Crystal record: Sr4N2FI (R-3m)

This crystal was derived from Ba4N2FBr (R-3m; itself a constructed crystal) by replacing Ba by Sr, then replacing Br by I.

Method
VASP relaxed the cell in HSE06, with PBE PAW potentials (N, F, Sr_sv, I_GW), a 520 eV cutoff, Gaussian smearing of 0.02 eV, 25% exact exchange screened at 0.2 1/Å, and energies, forces and stresses corrected to twice the k-points along each axis by r2SCAN's change. A copy was also relaxed with r2SCAN (VASP) and the machine-learned potential PET-MAD-S 1.6.

Computing times, on virtual CPUs of a shared Intel Xeon server
Method | k-points | One run
HSE06 (VASP) | 4×4×4 | 13 min on 16 CPUs
r2SCAN (VASP) | 8×8×8 | 3.6 min on 12 CPUs
TASK (VASP) | 8×8×8 | 6.1 min on 4 CPUs
PET-MAD-S 1.6 | n/a | under 1 s on 1 CPU
One run is the wall time to compute the 8-atom cell from scratch, at fixed geometry with those k-points, plus any analysis of its bands, orbitals and charges, which differs between methods. Semilocal runs correct the energies, forces and stresses of HSE06 (VASP) for a coarse k-mesh, and a single run's time leaves them out.

Spin-orbit coupling is left out of the properties listed below, though the crystal holds I. The formation energy's elemental references include the I2 molecule. The HSE06 k-mesh is coarse, which can put its gap about 0.05 eV off.

Properties
Band gap (eV): HSE06 gives 2.58, r2SCAN gives 1.99
Formation energy (eV/atom): HSE06 gives −1.533, r2SCAN gives −1.727, PET-MAD-S 1.6 gives −1.734
Volume per atom (Å³): HSE06 gives 22.87, r2SCAN gives 22.85, PET-MAD-S 1.6 gives 22.91
Bulk modulus (GPa): PET-MAD-S 1.6 gives 48
Harmonic-mean electron mass (m_e): r2SCAN gives 0.355

In HSE06 the gap is indirect; the valence edge is mainly N p.

Stability
At 0 K, PET-MAD-S 1.6 finds no imaginary vibration in a supercell of 32 atoms.

Structure
The crystal is trigonal (R-3m). Its primitive cell in POSCAR format:
Sr4N2FI
1.0
-1.9477 3.3734 0
-3.8953 0 0
1.9477 1.1245 13.9262
N F I Sr
2 1 1 4
Direct
0.761 0.478 0.7169
0.239 0.522 0.2831
0.5 0 0.5
0 0 0
0.8737 0.2526 0.3789
0.1263 0.7474 0.6211
0.6043 0.7914 0.1871
0.3957 0.2086 0.8129